Relaxed crystal structures

GdMgAl4 (F-43m), relaxed in r2SCAN:
{"group": "F-43m", "cell": {"a": 7.776}, "sites": [["Gd", "4a", 0, 0, 0], ["Al", "16e", 0.6251, 0.6251, 0.6251], ["Mg", "4c", 0.25, 0.25, 0.25]]}

GdMg5 (F-43m), relaxed in r2SCAN:
{"group": "F-43m", "cell": {"a": 8.425}, "sites": [["Gd", "4a", 0, 0, 0], ["Mg", "16e", 0.6254, 0.6254, 0.6254], ["Mg", "4c", 0.25, 0.25, 0.25]]}

KGdPt4 (F-43m), relaxed in r2SCAN:
{"group": "F-43m", "cell": {"a": 7.702}, "sites": [["Gd", "4a", 0, 0, 0], ["Pt", "16e", 0.625, 0.625, 0.625], ["K", "4c", 0.25, 0.25, 0.25]]}

RbGdPt4 (F-43m), relaxed in r2SCAN:
{"group": "F-43m", "cell": {"a": 7.769}, "sites": [["Gd", "4a", 0, 0, 0], ["Pt", "16e", 0.6252, 0.6252, 0.6252], ["Rb", "4c", 0.25, 0.25, 0.25]]}

KGdAg4 (F-43m), relaxed in r2SCAN:
{"group": "F-43m", "cell": {"a": 8.152}, "sites": [["Gd", "4a", 0, 0, 0], ["Ag", "16e", 0.6252, 0.6252, 0.6252], ["K", "4c", 0.25, 0.25, 0.25]]}

LiGdAl4 (F-43m), relaxed in r2SCAN:
{"group": "F-43m", "cell": {"a": 7.763}, "sites": [["Gd", "4a", 0, 0, 0], ["Al", "16e", 0.6255, 0.6255, 0.6255], ["Li", "4c", 0.25, 0.25, 0.25]]}

KGdPd4 (F-43m), relaxed in r2SCAN:
{"group": "F-43m", "cell": {"a": 7.717}, "sites": [["Gd", "4a", 0, 0, 0], ["Pd", "16e", 0.6253, 0.6253, 0.6253], ["K", "4c", 0.25, 0.25, 0.25]]}
